Relaxed structures from a DFT study of these cases:
- H2 adsorbed on a full inhibitor layer of (diethylamino)trimethylsilane (bound by SiMe3(NEt2) + H* → SiC3H9* + C4H11N; 2.8 per nm²) on amorphous SiO2 with 4.1 OH per nm²
- the reaction C3H9Si* + H2 → C3H10Si + H* at a full inhibitor layer of (diethylamino)trimethylsilane (bound by SiMe3(NEt2) + H* → SiC3H9* + C4H11N; 2.8 per nm²) on amorphous SiO2 with 4.1 OH per nm²

They can include metastable forms and reference structures, such as a clean host or a free molecule. Learned potentials proposed many of the starting structures, and made any amorphous part.

A slab (C12H44O60Si33), relaxed in r2SCAN+rVV10 with the first 34 atoms held:
149
Lattice="12.0481 0 0 -0.1842 12.0409 0 0 0 30" pbc="T T F"
H 6.495 8.504 6
H 1.397 2.37 6.221
H 5.891 4.253 6.189
H 11.44 11.547 6.235
O 0.269 11.591 6.618
O 0.771 2.226 6.933
O 8.161 3.645 7.092
H 10.633 4.226 7.212
Si 6.606 3.958 7.436
Si 6.571 8.685 7.449
Si 0.771 0.764 7.654
O 7.192 10.182 7.744
H 2.94 4.14 7.884
Si 9.444 3.98 8.027
O 5.941 2.668 8.148
O 7.549 7.546 8.092
O 5.076 8.57 8.086
O 2.237 0.405 8.21
O 6.488 5.182 8.481
O 9.145 0.083 8.704
O 11.695 0.874 8.784
O 9.067 5.368 8.81
O 3.884 10.753 8.875
O 9.703 2.679 8.951
Si 7.654 6.183 8.968
Si 7.948 10.878 9.001
Si 3.326 0.06 9.346
Si 10.2 1.178 9.301
Si 4.285 9.267 9.312
O 8.806 9.659 9.647
O 2.968 8.441 9.835
O 6.863 11.426 10.101
O 5.329 9.28 10.562
O 2.308 11.819 10.685
Si 3.007 4.299 9.329
O 3.023 5.895 9.454
O 4.472 1.162 9.663
Si 5.357 2.518 9.658
O 4.371 3.741 9.989
O 1.793 3.607 10.153
O 7.298 6.458 10.515
Si 2.855 7.018 10.572
O 6.545 2.646 10.761
O 10.333 1.097 10.909
Si 9.211 9.491 11.214
O 1.414 6.772 11.276
O 10.683 10.049 11.503
O 11.747 3.25 11.583
O 4.144 7.029 11.575
Si 1.315 3.316 11.677
O 9.021 7.971 11.705
Si 7.109 11.479 11.718
O 9.048 3.177 11.769
Si 10.453 2.355 11.94
Si 7.689 7.08 11.941
Si 4.981 8.394 11.913
Si 7.598 2.467 11.975
Si 2 0.298 12.127
O 7.89 0.882 12.073
O 8.198 10.372 12.097
O 1.999 1.93 12.213
O 0.305 11.867 12.372
O 6.422 7.96 12.524
O 1.729 4.573 12.647
Si 1.184 6.112 12.749
Si 11.392 10.659 12.822
O 5.905 11.218 12.773
O 4.004 9.237 12.879
O 8.01 5.953 13.037
O 2.747 11.598 13.231
O 10.689 1.847 13.447
O 7.055 2.875 13.448
O 11.73 6.093 13.358
O 0.234 9.414 13.353
O 1.941 7.206 13.7
Si 3.359 10.272 13.943
O 10.34 11.304 13.899
Si 1.138 8.492 14.335
Si 5.914 11.327 14.417
Si 10.192 0.753 14.53
Si 8.34 6.147 14.625
H 6.654 7.588 14.737
O 6.066 0.85 14.803
O 8.638 1.133 14.822
Si 7.243 1.95 14.784
H 4.155 3.096 14.78
H 4.881 4.709 14.781
O 9.721 6.995 14.757
Si 11.257 6.535 14.874
O 2.284 9.491 14.872
H 1.92 0.777 15.024
O 4.509 10.743 14.951
O 7.1 10.524 15.139
O 7.1 6.952 15.308
C 4.419 3.946 15.415
O 8.652 4.784 15.393
O 0.093 7.83 15.372
H 1.397 2.36 15.589
H 7.972 4.174 15.731
H 3.489 4.36 15.811
O 10.931 0.888 15.942
C 1.661 1.351 15.915
O 11.534 5.351 15.914
O 6.996 2.888 16.082
H -0.063 10.243 16.078
H 9.715 9.58 16.175
H 2.562 1.414 16.526
Si 0.247 0.559 16.827
Si 5.565 3.448 16.792
H 8.779 8.216 16.772
Si 7.412 10.263 16.77
C 8.969 9.277 16.912
H 5.739 8.443 16.979
C 0.247 10.758 16.986
H 1.28 10.473 17.197
H 4.68 1.177 17.285
H 6.474 5.706 17.277
H 8.753 0.351 17.362
H 1.546 3.683 17.432
H 7.005 0.535 17.508
H 10.196 3.136 17.463
C 5.963 9.364 17.521
H 5.063 9.981 17.533
Si 11.6 5.189 17.566
H 1.989 5.373 17.685
C 7.649 11.885 17.659
H 11.667 10.378 17.794
C 4.85 2.095 17.851
H 9.279 4.559 17.945
C 6.055 4.884 17.859
H 9.4 9.423 17.906
C 1.275 4.593 17.967
C 10.23 4.039 18.076
H 0.062 7.564 18.098
H 10.376 7.261 18.165
H 3.892 2.423 18.264
H 5.177 5.267 18.387
C 11.353 6.837 18.398
C 0.047 1.219 18.554
H 0.096 2.302 18.632
H 6.785 4.578 18.612
H 6.198 9.089 18.553
H 5.509 1.863 18.691
H 7.71 11.68 18.733
H 11.143 0.891 18.978
H 1.396 4.407 19.037
H 10.314 3.743 19.125
H 0.845 0.8 19.175
H 11.409 6.714 19.483

A slab (C12H46O60Si33), relaxed in r2SCAN+rVV10 with the first 34 atoms held:
151
Lattice="12.0481 0 0 -0.1842 12.0409 0 0 0 30" pbc="T T F"
H 6.495 8.504 6
H 1.397 2.37 6.221
H 5.891 4.253 6.189
H 11.44 11.547 6.235
O 0.269 11.591 6.618
O 0.771 2.226 6.933
O 8.161 3.645 7.092
H 10.633 4.226 7.212
Si 6.606 3.958 7.436
Si 6.571 8.685 7.449
Si 0.771 0.764 7.654
O 7.192 10.182 7.744
H 2.94 4.14 7.884
Si 9.444 3.98 8.027
O 5.941 2.668 8.148
O 7.549 7.546 8.092
O 5.076 8.57 8.086
O 2.237 0.405 8.21
O 6.488 5.182 8.481
O 9.145 0.083 8.704
O 11.695 0.874 8.784
O 9.067 5.368 8.81
O 3.884 10.753 8.875
O 9.703 2.679 8.951
Si 7.654 6.183 8.968
Si 7.948 10.878 9.001
Si 3.326 0.06 9.346
Si 10.2 1.178 9.301
Si 4.285 9.267 9.312
O 8.806 9.659 9.647
O 2.968 8.441 9.835
O 6.863 11.426 10.101
O 5.329 9.28 10.562
O 2.308 11.819 10.685
Si 3.003 4.294 9.329
O 3 5.889 9.472
O 4.471 1.162 9.663
Si 5.357 2.518 9.661
O 4.372 3.744 9.988
O 1.79 3.581 10.136
O 7.291 6.458 10.512
Si 2.844 7.024 10.579
O 6.534 2.638 10.778
O 10.333 1.095 10.908
Si 9.218 9.483 11.21
O 1.397 6.807 11.283
O 10.69 10.039 11.5
O 11.742 3.259 11.573
O 4.136 7.032 11.579
Si 1.311 3.317 11.665
O 9.02 7.965 11.698
Si 7.115 11.467 11.721
O 9.041 3.174 11.759
Si 10.451 2.36 11.929
Si 7.683 7.079 11.937
Si 4.974 8.397 11.914
Si 7.599 2.455 11.983
Si 1.998 0.3 12.126
O 7.891 0.87 12.082
O 8.211 10.368 12.096
O 1.991 1.932 12.213
O 0.307 11.859 12.371
O 6.418 7.965 12.52
O 1.736 4.592 12.605
Si 1.173 6.121 12.746
Si 11.396 10.65 12.822
O 5.927 11.184 12.791
O 3.993 9.237 12.883
O 7.999 5.953 13.034
O 2.745 11.603 13.23
O 10.686 1.851 13.432
O 11.72 6.087 13.361
O 0.227 9.401 13.357
O 7.089 2.849 13.472
O 1.934 7.201 13.711
Si 3.346 10.275 13.947
O 10.351 11.3 13.902
Si 1.129 8.485 14.345
Si 5.931 11.283 14.435
Si 10.247 0.756 14.535
Si 8.306 6.175 14.625
H 4.793 4.509 14.727
O 9.694 7.018 14.745
H 6.627 7.626 14.685
O 6.132 0.803 14.826
Si 7.291 1.922 14.806
H 4.125 2.873 14.81
H 1.226 3.108 14.771
O 8.7 1.127 14.878
H 0.492 3.15 14.878
Si 11.226 6.534 14.87
O 2.265 9.499 14.883
O 4.502 10.743 14.949
H 1.947 0.478 15.213
O 7.075 10.442 15.194
O 7.045 6.98 15.266
C 4.369 3.76 15.401
O 8.602 4.829 15.426
O 0.083 7.812 15.376
H 7.925 4.2 15.734
H 3.432 4.164 15.796
O 11.087 0.919 15.889
O 11.458 5.345 15.909
O 7.01 2.864 16.095
H 11.482 10.046 16.138
C 1.877 0.664 16.286
H 9.402 8.97 16.431
H 2.178 1.699 16.452
H 2.611 0.019 16.776
Si 5.546 3.361 16.786
Si 7.278 10.199 16.848
Si 0.173 0.295 16.932
H 5.296 8.73 17.049
C 11.78 10.504 17.08
H 6.294 5.693 17.184
H 8.179 7.929 17.155
C 8.595 8.935 17.162
H 8.97 0.079 17.346
H 4.782 1.065 17.299
H 1.447 3.583 17.334
H 10.209 3.019 17.397
H 0.647 10.009 17.414
H 7.287 0.577 17.487
Si 11.542 5.108 17.549
H 1.943 5.257 17.592
C 5.671 9.606 17.584
H 4.889 10.366 17.572
C 7.794 11.794 17.666
C 5.95 4.862 17.802
H 10.997 10.276 17.806
C 4.913 1.988 17.867
H 9.237 4.393 17.913
C 1.222 4.492 17.894
C 10.207 3.908 18.03
H 9.024 9.124 18.15
H 10.303 7.144 18.209
H -0.013 7.466 18.158
H 3.941 2.261 18.288
H 5.057 5.194 18.339
C 11.284 6.723 18.437
H 6.719 4.639 18.546
C 11.987 1.04 18.62
H 5.843 9.31 18.623
H 5.593 1.79 18.699
H 0.172 2.102 18.66
H 7.831 11.628 18.748
H 10.964 0.903 18.977
H 1.379 4.287 18.956
H 10.308 3.591 19.071
H 0.605 0.524 19.318
H 11.338 6.574 19.519

A slab (C12H46O60Si33), relaxed in r2SCAN+rVV10 with the first 34 atoms held:
151
Lattice="12.0481 0 0 -0.1842 12.0409 0 0 0 30" pbc="T T F"
H 6.495 8.504 6
H 1.397 2.37 6.221
H 5.891 4.253 6.189
H 11.44 11.547 6.235
O 0.269 11.591 6.618
O 0.771 2.226 6.933
O 8.161 3.645 7.092
H 10.633 4.226 7.212
Si 6.606 3.958 7.436
Si 6.571 8.685 7.449
Si 0.771 0.764 7.654
O 7.192 10.182 7.744
H 2.94 4.14 7.884
Si 9.444 3.98 8.027
O 5.941 2.668 8.148
O 7.549 7.546 8.092
O 5.076 8.57 8.086
O 2.237 0.405 8.21
O 6.488 5.182 8.481
O 9.145 0.083 8.704
O 11.695 0.874 8.784
O 9.067 5.368 8.81
O 3.884 10.753 8.875
O 9.703 2.679 8.951
Si 7.654 6.183 8.968
Si 7.948 10.878 9.001
Si 3.326 0.06 9.346
Si 10.2 1.178 9.301
Si 4.285 9.267 9.312
O 8.806 9.659 9.647
O 2.968 8.441 9.835
O 6.863 11.426 10.101
O 5.329 9.28 10.562
O 2.308 11.819 10.685
Si 3.008 4.299 9.329
O 3.024 5.895 9.454
O 4.472 1.161 9.663
Si 5.357 2.517 9.658
O 4.372 3.741 9.99
O 1.793 3.606 10.152
O 7.298 6.458 10.514
Si 2.856 7.018 10.571
O 6.546 2.645 10.76
O 10.334 1.098 10.909
Si 9.21 9.491 11.214
O 1.413 6.77 11.274
O 10.682 10.047 11.507
O 11.747 3.252 11.581
O 4.144 7.03 11.576
Si 1.315 3.315 11.676
O 9.02 7.971 11.704
Si 7.108 11.48 11.718
O 9.048 3.178 11.77
Si 10.454 2.356 11.94
Si 7.687 7.08 11.941
Si 4.981 8.395 11.913
Si 7.599 2.467 11.974
Si 2 0.296 12.127
O 7.892 0.882 12.073
O 8.195 10.372 12.097
O 1.997 1.928 12.211
O 0.306 11.863 12.374
O 6.421 7.962 12.524
O 1.733 4.571 12.646
Si 1.186 6.11 12.748
Si 11.389 10.658 12.827
O 5.902 11.223 12.773
O 4.005 9.24 12.878
O 8.007 5.955 13.038
O 2.745 11.599 13.233
O 10.691 1.85 13.447
O 7.052 2.878 13.445
O 11.733 6.087 13.36
O 0.226 9.412 13.363
O 1.942 7.205 13.697
Si 3.359 10.272 13.944
O 10.337 11.309 13.899
Si 1.138 8.488 14.337
Si 5.912 11.331 14.416
Si 10.19 0.758 14.531
Si 8.342 6.151 14.625
O 6.063 0.854 14.803
O 8.637 1.141 14.82
Si 7.238 1.955 14.783
H 4.155 3.152 14.771
H 4.901 4.755 14.789
O 9.725 6.996 14.752
H 6.672 7.613 14.752
H 1.84 0.87 14.946
Si 11.259 6.529 14.875
O 2.286 9.487 14.871
O 4.509 10.744 14.952
O 7.101 10.531 15.135
O 7.11 6.962 15.313
C 4.428 3.992 15.414
O 8.65 4.788 15.393
O 0.1 7.818 15.378
H 1.384 2.424 15.632
H 7.968 4.177 15.726
H 3.503 4.415 15.814
O 10.927 0.892 15.945
C 1.643 1.391 15.883
O 11.521 5.34 15.913
H -0.035 10.263 16.046
O 6.99 2.895 16.079
H 9.749 9.685 16.12
H 2.577 1.398 16.445
H 8.869 8.279 16.699
Si 0.258 0.572 16.812
Si 5.564 3.467 16.79
Si 7.442 10.283 16.763
C 9.029 9.342 16.865
H 5.864 8.388 17.049
C 0.277 10.772 16.956
H 1.312 10.494 17.162
H 8.711 0.417 17.339
H 4.656 1.202 17.265
H 6.521 5.7 17.294
H 10.225 3.06 17.415
H 6.958 0.525 17.518
H 1.557 3.734 17.453
C 6.032 9.348 17.54
H 5.101 9.917 17.507
Si 11.555 5.161 17.564
H 1.935 5.435 17.736
C 7.635 11.911 17.65
C 4.825 2.117 17.836
H 11.701 10.384 17.763
H 9.254 4.444 17.901
C 6.071 4.889 17.869
H 9.476 9.473 17.853
C 10.221 3.956 18.039
C 1.244 4.627 17.994
H 11.918 7.567 18.099
H 3.863 2.451 18.236
H 10.209 7.143 18.207
H 5.195 5.294 18.381
C 11.221 6.787 18.411
C 0.079 1.212 18.549
H 0.152 2.292 18.647
H 6.781 4.564 18.633
H 6.266 9.146 18.589
H 5.469 1.877 18.685
H 7.724 11.706 18.722
H 11.17 0.897 18.973
H 10.302 3.65 19.084
H 1.352 4.429 19.064
H 0.87 0.765 19.158
H 11.313 6.659 19.493
H 10.94 9.262 20.227
H 10.837 9.939 20.517

A slab (C12H44O60Si33), relaxed in r2SCAN+rVV10 with the first 34 atoms held:
149
Lattice="12.0481 0 0 -0.1842 12.0409 0 0 0 30" pbc="T T F"
H 6.495 8.504 6
H 1.397 2.37 6.221
H 5.891 4.253 6.189
H 11.44 11.547 6.235
O 0.269 11.591 6.618
O 0.771 2.226 6.933
O 8.161 3.645 7.092
H 10.633 4.226 7.212
Si 6.606 3.958 7.436
Si 6.571 8.685 7.449
Si 0.771 0.764 7.654
O 7.192 10.182 7.744
H 2.94 4.14 7.884
Si 9.444 3.98 8.027
O 5.941 2.668 8.148
O 7.549 7.546 8.092
O 5.076 8.57 8.086
O 2.237 0.405 8.21
O 6.488 5.182 8.481
O 9.145 0.083 8.704
O 11.695 0.874 8.784
O 9.067 5.368 8.81
O 3.884 10.753 8.875
O 9.703 2.679 8.951
Si 7.654 6.183 8.968
Si 7.948 10.878 9.001
Si 3.326 0.06 9.346
Si 10.2 1.178 9.301
Si 4.285 9.267 9.312
O 8.806 9.659 9.647
O 2.968 8.441 9.835
O 6.863 11.426 10.101
O 5.329 9.28 10.562
O 2.308 11.819 10.685
Si 3.008 4.298 9.328
O 3.027 5.895 9.452
O 4.472 1.161 9.662
Si 5.357 2.517 9.658
O 4.372 3.74 9.99
O 1.793 3.605 10.15
O 7.297 6.457 10.515
Si 2.856 7.017 10.57
O 6.546 2.644 10.76
O 10.334 1.098 10.91
Si 9.209 9.49 11.215
O 1.412 6.767 11.268
O 10.68 10.045 11.511
O 11.748 3.251 11.582
O 4.142 7.03 11.575
Si 1.316 3.313 11.674
O 9.019 7.97 11.703
Si 7.107 11.481 11.719
O 9.048 3.179 11.766
Si 10.453 2.357 11.939
Si 7.686 7.08 11.941
Si 4.98 8.394 11.912
Si 7.599 2.468 11.973
Si 1.998 0.294 12.128
O 7.893 0.883 12.075
O 8.193 10.371 12.097
O 1.997 1.927 12.21
O 0.304 11.86 12.375
O 6.42 7.962 12.523
O 1.734 4.57 12.642
Si 1.186 6.108 12.743
Si 11.386 10.658 12.831
O 5.899 11.227 12.771
O 4.006 9.242 12.876
O 8.005 5.956 13.041
O 2.742 11.597 13.236
O 10.685 1.854 13.449
O 7.056 2.882 13.444
O 11.733 6.084 13.356
O 0.221 9.413 13.374
O 1.942 7.205 13.688
Si 3.359 10.271 13.944
O 10.331 11.314 13.898
Si 1.139 8.484 14.338
Si 5.909 11.339 14.415
Si 10.187 0.762 14.534
Si 8.339 6.164 14.626
O 9.728 7 14.748
H 6.677 7.635 14.739
O 6.058 0.862 14.799
O 8.634 1.149 14.83
Si 7.235 1.962 14.784
H 4.138 3.164 14.765
H 4.896 4.762 14.77
Si 11.259 6.523 14.872
O 2.291 9.478 14.868
H 1.916 0.949 14.968
O 4.509 10.746 14.952
O 7.1 10.543 15.132
O 7.116 6.993 15.308
C 4.42 4.006 15.402
O 8.637 4.804 15.405
O 0.108 7.806 15.38
H 1.294 2.491 15.549
H 7.953 4.19 15.727
H 3.498 4.439 15.799
O 10.93 0.889 15.946
C 1.629 1.499 15.865
O 11.504 5.327 15.905
H 0.067 10.305 16.034
O 6.979 2.905 16.077
H 9.824 10.011 16.229
H 2.533 1.621 16.465
H 9.061 8.449 16.472
Si 0.281 0.62 16.798
Si 5.552 3.485 16.781
C 9.097 9.472 16.838
Si 7.452 10.302 16.759
C 0.37 10.829 16.938
H 5.897 8.372 16.974
H 1.418 10.591 17.131
H 4.612 1.232 17.273
H 6.5 5.726 17.277
H 8.628 0.467 17.379
H 10.222 3.02 17.38
H 6.868 0.514 17.512
H 1.543 3.812 17.501
C 6.082 9.296 17.523
Si 11.491 5.159 17.559
H 5.15 9.863 17.565
C 7.563 11.929 17.663
C 4.806 2.146 17.837
H 1.853 5.526 17.788
H 11.82 10.421 17.756
H 9.211 4.37 17.881
C 6.057 4.912 17.853
H 9.464 9.459 17.867
C 10.191 3.908 18.012
C 1.187 4.694 18.035
H 10.032 7.072 18.14
H 11.719 7.589 18.062
H 3.856 2.499 18.249
H 5.18 5.313 18.37
C 11.058 6.778 18.372
C 0.104 1.241 18.542
H 6.355 9.022 18.546
H 0.156 2.321 18.648
H 6.772 4.593 18.616
H 5.456 1.899 18.678
H 7.63 11.721 18.736
H 11.209 0.9 18.975
H 0.914 0.806 19.135
H 10.281 3.593 19.055
H 1.28 4.502 19.107
H 11.131 6.675 19.459

A slab (C9H36O60Si32), relaxed in r2SCAN+rVV10 with the first 34 atoms held:
137
Lattice="12.0481 0 0 -0.1842 12.0409 0 0 0 30" pbc="T T F"
H 6.495 8.504 6
H 1.397 2.37 6.221
H 5.891 4.253 6.189
H 11.44 11.547 6.235
O 0.269 11.591 6.618
O 0.771 2.226 6.933
O 8.161 3.645 7.092
H 10.633 4.226 7.212
Si 6.606 3.958 7.436
Si 6.571 8.685 7.449
Si 0.771 0.764 7.654
O 7.192 10.182 7.744
H 2.94 4.14 7.884
Si 9.444 3.98 8.027
O 5.941 2.668 8.148
O 7.549 7.546 8.092
O 5.076 8.57 8.086
O 2.237 0.405 8.21
O 6.488 5.182 8.481
O 9.145 0.083 8.704
O 11.695 0.874 8.784
O 9.067 5.368 8.81
O 3.884 10.753 8.875
O 9.703 2.679 8.951
Si 7.654 6.183 8.968
Si 7.948 10.878 9.001
Si 3.326 0.06 9.346
Si 10.2 1.178 9.301
Si 4.285 9.267 9.312
O 8.806 9.659 9.647
O 2.968 8.441 9.835
O 6.863 11.426 10.101
O 5.329 9.28 10.562
O 2.308 11.819 10.685
Si 3.011 4.302 9.328
O 3.037 5.897 9.454
O 4.471 1.16 9.66
Si 5.355 2.515 9.656
O 4.373 3.74 9.991
O 1.795 3.616 10.153
O 7.303 6.45 10.521
Si 2.863 7.02 10.571
O 6.54 2.632 10.76
O 10.331 1.095 10.907
Si 9.217 9.48 11.209
O 1.418 6.779 11.267
O 10.698 10.021 11.48
O 11.74 3.264 11.563
O 4.144 7.035 11.582
O 9.04 3.183 11.736
Si 1.308 3.324 11.674
O 9.017 7.965 11.709
Si 7.115 11.471 11.717
Si 10.447 2.369 11.916
Si 4.975 8.404 11.92
Si 7.6 2.463 11.966
Si 7.683 7.075 11.951
Si 1.997 0.299 12.131
O 7.889 0.877 12.09
O 8.211 10.371 12.089
O 1.982 1.934 12.21
O 0.305 11.853 12.361
O 6.417 7.962 12.528
O 1.714 4.583 12.646
Si 1.181 6.129 12.74
Si 11.387 10.647 12.804
O 5.912 11.188 12.766
O 3.988 9.247 12.88
O 8.005 5.959 13.062
O 2.742 11.617 13.249
O 11.716 6.132 13.323
O 10.667 1.865 13.423
O 7.079 2.886 13.441
O 0.212 9.407 13.369
O 1.932 7.217 13.702
O 10.294 11.301 13.828
Si 3.349 10.284 13.954
Si 1.128 8.5 14.351
Si 5.925 11.311 14.409
Si 10.194 0.737 14.479
H 4.255 3.42 14.463
H 5.142 4.94 14.622
Si 8.341 6.151 14.651
O 6.089 0.841 14.761
Si 7.248 1.955 14.774
O 9.729 6.985 14.782
H 6.679 7.623 14.773
O 8.67 1.177 14.871
Si 11.268 6.531 14.855
O 2.267 9.508 14.885
O 4.52 10.735 14.951
O 7.118 10.527 15.139
C 4.543 4.206 15.166
O 7.117 6.974 15.335
O 8.636 4.793 15.444
O 0.096 7.817 15.394
H 3.627 4.707 15.492
H 7.935 4.185 15.743
O 11.086 0.728 15.826
O 11.564 5.296 15.832
O 6.941 2.896 16.059
H 9.29 8.68 16.318
H 10.957 1.447 16.452
H 9.935 10.316 16.48
Si 5.468 3.517 16.626
H 4.322 1.321 16.769
Si 7.485 10.31 16.767
C 9.195 9.613 16.87
H 6.142 8.231 17.07
H 10.201 3.114 17.319
H 8.416 0.576 17.384
C 4.494 2.162 17.445
H 6.475 5.652 17.368
H 6.662 0.418 17.534
H 11.938 2.671 17.47
H 2.018 4.717 17.497
Si 11.631 5.102 17.476
C 6.191 9.214 17.536
H 5.204 9.678 17.472
H 3.517 2.55 17.747
C 7.428 11.94 17.675
C 11.146 3.337 17.824
C 5.939 4.831 17.848
H 1.651 6.423 17.766
H 9.436 6.143 17.943
H 9.442 9.419 17.917
C 1.341 5.404 18.01
H 10.741 7.329 18.056
H 4.989 1.788 18.344
H 5.045 5.251 18.316
C 10.461 6.298 18.287
H 6.568 4.42 18.642
H 6.422 9.068 18.595
H 7.532 11.739 18.746
H 11.012 3.148 18.89
H 1.47 5.26 19.085
H 10.474 6.186 19.374
